Relaxed structures: NiSn4

In NiSn4, every Sn atom was replaced by Al, Ga, Ge or Pb. Each began in the structure of NiSn4, and the atoms and the lattice relaxed within its symmetry.

NiAl4 (P3121), relaxed in r2SCAN:
{"group": "P3_121", "cell": {"a": 6.041, "c": 7.396}, "sites": [["Al", "3b", 0, 0.127, "1/6"], ["Al", "3b", 0, 0.6214, "1/6"], ["Al", "6c", 0.225, 0.7149, 0.5678], ["Ni", "3a", 0, 0.2744, "2/3"]]}

NiAl4 (P3121), relaxed in PBEsol:
{"group": "P3_121", "cell": {"a": 6.03, "c": 7.422}, "sites": [["Al", "3b", 0, 0.1284, "1/6"], ["Al", "3b", 0, 0.622, "1/6"], ["Al", "6c", 0.2272, 0.7172, 0.5687], ["Ni", "3a", 0, 0.2747, "2/3"]]}

NiAl4 (P3121), relaxed in HSE06:
{"group": "P3_121", "cell": {"a": 6.046, "c": 7.413}, "sites": [["Al", "3b", 0, 0.1287, "1/6"], ["Al", "3b", 0, 0.6221, "1/6"], ["Al", "6c", 0.2247, 0.7147, 0.5667], ["Ni", "3a", 0, 0.2745, "2/3"]]}

NiGa4 (P3121), relaxed in PBEsol:
{"group": "P3_121", "cell": {"a": 5.882, "c": 7.889}, "sites": [["Ga", "3b", 0, 0.1147, "1/6"], ["Ga", "3b", 0, 0.6118, "1/6"], ["Ga", "6c", 0.2457, 0.7402, 0.5771], ["Ni", "3a", 0, 0.2835, "2/3"]]}

NiGa4 (P3121), relaxed in HSE06:
{"group": "P3_121", "cell": {"a": 6.053, "c": 7.606}, "sites": [["Ga", "3b", 0, 0.1144, "1/6"], ["Ga", "3b", 0, 0.6103, "1/6"], ["Ga", "6c", 0.236, 0.7268, 0.5744], ["Ni", "3a", 0, 0.2818, "2/3"]]}

NiGe4 (P3121), relaxed in HSE06:
{"group": "P3_121", "cell": {"a": 6.092, "c": 7.724}, "sites": [["Ge", "3b", 0, 0.0818, "1/6"], ["Ge", "3b", 0, 0.6238, "1/6"], ["Ge", "6c", 0.2328, 0.4973, 0.9406], ["Ni", "3a", 0, 0.3123, "2/3"]]}

NiPb4 (P3121), relaxed in PBEsol:
{"group": "P3_121", "cell": {"a": 6.962, "c": 9.021}, "sites": [["Ni", "3a", 0, 0.2974, "2/3"], ["Pb", "3b", 0, 0.1272, "1/6"], ["Pb", "3b", 0, 0.6569, "1/6"], ["Pb", "6c", 0.2481, 0.511, 0.9081]]}

NiPb4 (P3121), relaxed in HSE06:
{"group": "P3_121", "cell": {"a": 7.017, "c": 9.082}, "sites": [["Ni", "3a", 0, 0.3021, "2/3"], ["Pb", "3b", 0, 0.1263, "1/6"], ["Pb", "3b", 0, 0.6588, "1/6"], ["Pb", "6c", 0.2473, 0.5114, 0.9076]]}

NiPb4 (P3121), held on the lattice of NiSn4, relaxed in r2SCAN:
{"group": "P3_121", "cell": {"a": 6.769, "c": 8.662}, "sites": [["Ni", "3a", 0, 0.302, "2/3"], ["Pb", "3b", 0, 0.125, "1/6"], ["Pb", "3b", 0, 0.6523, "1/6"], ["Pb", "6c", 0.2445, 0.5115, 0.913]]}

NiPb4 (P3121), held on the lattice of NiSn4, relaxed in PBEsol:
{"group": "P3_121", "cell": {"a": 6.705, "c": 8.594}, "sites": [["Ni", "3a", 0, 0.3002, "2/3"], ["Pb", "3b", 0, 0.1304, "1/6"], ["Pb", "3b", 0, 0.6537, "1/6"], ["Pb", "6c", 0.2444, 0.5127, 0.9114]]}

NiPb4 (P3121), held on the lattice of NiSn4, relaxed in HSE06:
{"group": "P3_121", "cell": {"a": 6.748, "c": 8.63}, "sites": [["Ni", "3a", 0, 0.3044, "2/3"], ["Pb", "3b", 0, 0.1287, "1/6"], ["Pb", "3b", 0, 0.6549, "1/6"], ["Pb", "6c", 0.2438, 0.5129, 0.9116]]}
